Relaxed structures from a DFT study of gaseous GeF4(SMe2); name: (dimethyl sulfide)tetrafluorogermanium

They can include metastable forms and fragments. An ion may have rearranged or come apart. Learned potentials proposed many of the starting structures.

The neutral form of GeF4(SMe2) (2 C, 4 F, 1 Ge, 6 H and 1 S atoms, singlet), relaxed in ωB97X-D3(BJ):
14
pbc="F F F"
Ge 0.327 0.598 1.778
F 0.986 2.094 1.204
F 1.305 -0.787 2.127
F -1.33 0.285 1.382
F 0.085 1.097 3.411
C -0.284 0.954 -1.51
S 0.828 -0.09 -0.569
C 0.003 -1.678 -0.677
H 0.084 1.984 -1.406
H -0.26 0.658 -2.567
H -1.303 0.883 -1.106
H 0.558 -2.368 -0.029
H 0.034 -2.039 -1.714
H -1.033 -1.591 -0.324

The cation of GeF4(SMe2) (2 C, 4 F, 1 Ge, 6 H and 1 S atoms, charge +1, doublet), relaxed in ωB97X-D3(BJ):
14
pbc="F F F"
Ge 1.046 1.066 2.588
F 2.328 2.041 2.085
F 1.573 -0.241 3.514
F 0.357 0.41 1.146
F -0.164 1.95 3.36
C -0.302 0.647 -1.991
S 0.523 -0.822 -1.46
C -0.794 -1.819 -0.832
H 0.457 1.339 -2.38
H -1.028 0.382 -2.778
H -0.831 1.085 -1.13
H -0.364 -2.766 -0.48
H -1.525 -1.996 -1.638
H -1.278 -1.276 -0.003

The anion of GeF4(SMe2) (2 C, 4 F, 1 Ge, 6 H and 1 S atoms, charge -1, doublet), relaxed in ωB97X-D3(BJ):
14
pbc="F F F"
Ge 1.069 1.402 1.89
F 2.468 1.09 0.851
F 1.526 3.14 2.265
F 0.56 -0.376 1.968
F -0.168 1.83 0.694
C 0.646 -0.755 -1.407
S -0.949 -1.528 -1.722
C -1.876 -0.852 -0.334
H 1.337 -1.095 -2.192
H 0.565 0.34 -1.437
H 1.032 -1.045 -0.42
H -2.886 -1.286 -0.369
H -1.938 0.243 -0.403
H -1.387 -1.108 0.616

The neutral form of GeF3(SMe2) (2 C, 3 F, 1 Ge, 6 H and 1 S atoms, doublet), relaxed in ωB97X-D3(BJ):
13
pbc="F F F"
Ge -1.461 0.557 -1.379
F -2.459 0.696 -2.814
F -0.016 -0.206 -2.028
F -0.943 2.214 -1.166
C 1.133 0.889 0.771
S -0.468 0.141 1.083
C -0.075 -1.598 0.878
H 0.981 1.976 0.766
H 1.512 0.571 -0.209
H 1.832 0.61 1.572
H 0.371 -1.77 -0.111
H 0.61 -1.919 1.674
H -1.016 -2.159 0.962

The cation of GeF3(SMe2) (2 C, 3 F, 1 Ge, 6 H and 1 S atoms, charge +1, singlet), relaxed in ωB97X-D3(BJ):
13
pbc="F F F"
Ge -0.402 -1.394 1.127
F -1.951 -1.438 1.794
F 0.826 -1.844 2.192
F -0.321 -2.257 -0.329
C 1.584 0.558 -0.271
S 0.004 0.76 0.574
C -1.181 0.957 -0.772
H 1.835 1.536 -0.704
H 1.516 -0.214 -1.049
H 2.328 0.292 0.493
H -0.99 1.944 -1.215
H -2.185 0.942 -0.324
H -1.063 0.158 -1.516

The anion of GeF3(SMe2) (2 C, 3 F, 1 Ge, 6 H and 1 S atoms, charge -1, singlet), relaxed in ωB97X-D3(BJ):
13
pbc="F F F"
Ge -1.778 1.811 1.411
F -0.282 2.8 1.105
F -0.868 0.355 2.033
F -1.898 1.189 -0.301
C 1.422 0.358 -0.456
S 1.355 -1.342 -1.043
C -0.314 -1.759 -0.514
H 1.273 0.404 0.631
H 2.414 0.757 -0.715
H 0.639 0.968 -0.927
H -0.411 -1.652 0.575
H -1.047 -1.088 -0.985
H -0.505 -2.801 -0.813
